Relaxed structures: Ba2Li2HfS5

In Ba2Li2HfS5, a fraction x of the Li atoms was replaced by Ag. Every composition used one cell of 20 atoms with 4 of these sites, and the atoms and the lattice relaxed.

Ba2Li2HfS5 (C2/m), relaxed in PBEsol:
{"group": "C2/m", "cell": {"a": 13.471, "b": 3.957, "c": 9.611, "beta": 118.73}, "sites": [["Ba", "4i", 0.1731, 0, 0.7265], ["Hf", "2a", 0, 0, 0], ["Li", "4i", 0.0722, 0.5, 0.3222], ["S", "2d", 0, 0.5, 0.5], ["S", "4i", 0.1008, 0.5, 0.9392], ["S", "4i", 0.1529, 0, 0.2831]]}

Ba2Ag2HfS5 (P-1), relaxed in PBEsol:
{"group": "P-1", "cell": {"a": 3.932, "b": 6.772, "c": 9.295, "alpha": 78.25, "beta": 77.8, "gamma": 73.13}, "sites": [["Ag", "2i", 0.3475, 0.8843, 0.4208], ["Ba", "2i", 0.1554, 0.4323, 0.2569], ["Hf", "1a", 0, 0, 0], ["S", "1h", 0.5, 0.5, 0.5], ["S", "2i", 0.1582, 0.9555, 0.7279], ["S", "2i", 0.3939, 0.2607, 0.9516]]}
